Relaxed surfaces of RaTiS3 (P63/mmc)

Miller indices refer to the conventional cell with roughly a = 6.8 Å, c = 5.8 Å. A slab's termination, or an adsorbate's site, needn't be the most stable one. Unless it was free, the lattice is the bulk crystal's, which may come from another functional.

A (10-10) slab (6 Ra, 18 S and 6 Ti atoms), relaxed in r2SCAN+rVV10 with the first 10 atoms held:
30
Lattice="5.8389 0 0 0 6.8471 0 0 0 31.7328" pbc="T T F"
Ra 1.46 0 13.89
S 1.46 3.424 13.928
S 4.379 1.745 14.897
S 4.379 5.103 14.897
Ti 0 3.424 15.866
Ti 2.919 3.424 15.866
S 1.46 1.745 16.836
S 1.46 5.103 16.836
Ra 4.379 0 17.843
S 4.379 3.424 17.805
S 1.46 0 7.973
Ra 1.46 3.424 8.305
S 4.379 1.711 8.931
S 4.379 5.137 8.931
Ti 2.935 0 9.867
Ti 5.824 0 9.867
S 1.46 1.651 10.926
S 1.46 5.196 10.926
S 4.379 0 11.826
Ra 4.379 3.424 11.93
Ra 1.46 3.424 19.802
S 1.46 0 19.907
S 4.379 1.651 20.806
S 4.379 5.196 20.806
Ti 0.015 0 21.866
Ti 2.904 0 21.866
S 1.46 1.711 22.801
S 1.46 5.137 22.801
Ra 4.379 3.424 23.428
S 4.379 0 23.76

A (30-31) slab (12 Ra, 36 S and 12 Ti atoms), relaxed in r2SCAN+rVV10 with the first 21 atoms held:
60
Lattice="6.8471 0 0 3.4236 18.4931 0 0 0 28.0895" pbc="T T F"
Ti 6.847 2.765 12.173
S 1.679 1.072 12.623
S 5.168 1.072 12.623
S 3.424 16.489 12.605
Ra 6.847 16.477 12.641
Ti 6.847 5.531 13.109
S 5.168 9.989 13.595
S 8.526 9.989 13.595
Ra 3.424 13.078 13.577
S 6.847 13.065 13.613
Ti 6.847 8.296 14.045
Ra 3.424 3.514 14.513
S 6.847 3.526 14.477
S 1.679 6.602 14.495
S 5.168 6.602 14.495
Ti 6.847 11.061 14.981
Ra 6.847 0.115 15.449
S 3.424 0.103 15.485
S 5.168 15.52 15.467
S 8.526 15.52 15.467
Ti 6.847 13.826 15.917
S 7.891 12.076 8.083
S 3.523 14.646 8.051
Ra 6.897 15.081 8.278
Ti 2.801 12.729 9.254
S 5.108 17.407 9.823
S 8.579 17.385 9.789
S 6.826 2.03 9.879
Ra 3.382 1.99 10.17
S 3.527 10.834 10.312
Ti 3.688 15.549 10.357
S 5.201 13.966 10.829
Ra 6.783 10.989 10.942
S 8.615 14.04 10.865
Ti 10.141 18.444 11.072
S 1.684 4.5 11.727
S 5.146 4.493 11.743
S 6.845 7.613 11.71
Ra 3.419 7.602 11.919
Ra 3.428 9.139 16.433
S 6.852 9.061 16.356
S 5.16 12.164 16.369
S 8.532 12.167 16.372
Ti 6.83 16.514 17.041
Ra 6.852 5.586 17.224
S 3.436 5.804 17.263
S 1.786 2.646 17.359
S 5.064 2.645 17.355
Ti 3.436 0.854 17.649
Ra 3.416 14.602 17.96
S 6.842 14.588 18.284
S 5.147 17.726 18.252
S 8.54 17.721 18.255
Ti 3.42 3.55 18.939
Ti 3.44 6.364 19.448
S 3.453 8.527 19.596
Ra 6.847 1.822 19.853
S 1.728 4.91 20.033
S 5.138 4.897 20.03
S 3.422 1.664 20.168

A (10-11) slab (6 Ra, 18 S and 6 Ti atoms), relaxed in r2SCAN+rVV10 with the first 12 atoms held:
30
Lattice="6.8471 0 0 3.4236 8.3219 0 0 0 28.4014" pbc="T T F"
S 5.103 4.559 12.12
S 8.592 4.559 12.12
Ti 3.424 6.274 12.48
S 5.103 7.989 12.84
S 8.592 7.989 12.84
Ra 3.424 2.433 14.214
S 6.847 2.406 14.241
Ti 0 0 14.561
S 3.424 5.916 14.881
Ra 6.847 5.889 14.907
S 1.679 0.333 16.281
S 5.168 0.333 16.281
S 3.426 0.258 7.494
Ti 3.425 2.136 8.554
S 1.729 3.711 8.706
S 5.122 3.71 8.705
Ra 6.849 6.571 9.979
S 3.426 6.672 10.019
Ti 3.426 4.372 10.291
S 3.425 1.707 10.787
Ra 6.848 1.89 10.901
Ti 6.996 2.154 16.668
S 5.094 3.724 16.889
S 1.634 3.796 17.119
Ra 3.32 6.478 18.172
Ra 3.417 1.464 18.791
S 6.871 6.323 18.8
Ti 6.206 4.122 18.884
S 6.819 1.753 19.106
S 4.46 4.168 20.225

A (21-30) slab (10 Ra, 30 S and 10 Ti atoms), relaxed in r2SCAN+rVV10 with the first 22 atoms held:
50
Lattice="5.8389 0 0 0 18.1158 0 0 0 28.5489" pbc="T T F"
Ti 0 6.47 12.033
Ti 2.919 6.47 12.033
S 1.46 4.566 12.4
S 1.46 13.574 12.442
Ra 4.379 2.588 12.78
S 4.379 11.671 12.809
S 1.46 7.739 13.499
Ra 1.46 16.822 13.527
S 4.379 5.835 13.865
S 4.379 14.844 13.908
Ti 0 12.94 14.274
Ti 2.919 12.94 14.274
S 1.46 11.036 14.641
S 1.46 1.929 14.684
Ra 4.379 9.058 15.022
S 4.379 0.025 15.05
S 1.46 14.209 15.74
Ra 1.46 5.176 15.769
S 4.379 3.198 16.149
S 4.379 12.305 16.106
Ti 0 1.294 16.516
Ti 2.919 1.294 16.516
S 1.46 0.768 7.998
S 4.379 16.825 8.392
S 4.379 1.959 9.415
Ra 1.46 3.758 9.356
Ti 0.002 0.036 9.678
Ti 2.917 0.036 9.678
S 1.46 16.208 10.147
S 1.46 7.105 10.211
S 4.379 5.219 10.553
Ra 4.379 14.668 10.73
S 1.46 1.214 11.313
Ra 1.46 10.124 11.573
S 4.379 8.425 11.693
S 4.379 17.611 11.658
S 1.46 8.268 16.891
S 1.46 17.455 16.856
Ra 4.379 15.756 16.976
S 4.379 6.55 17.236
Ra 1.46 11.212 17.819
S 1.46 2.545 17.996
S 4.379 0.659 18.338
S 4.379 9.672 18.402
Ti 2.922 7.728 18.871
Ti 5.837 7.728 18.871
S 1.46 5.805 19.134
Ra 4.379 4.006 19.193
S 1.46 9.055 20.157
S 4.379 6.996 20.551
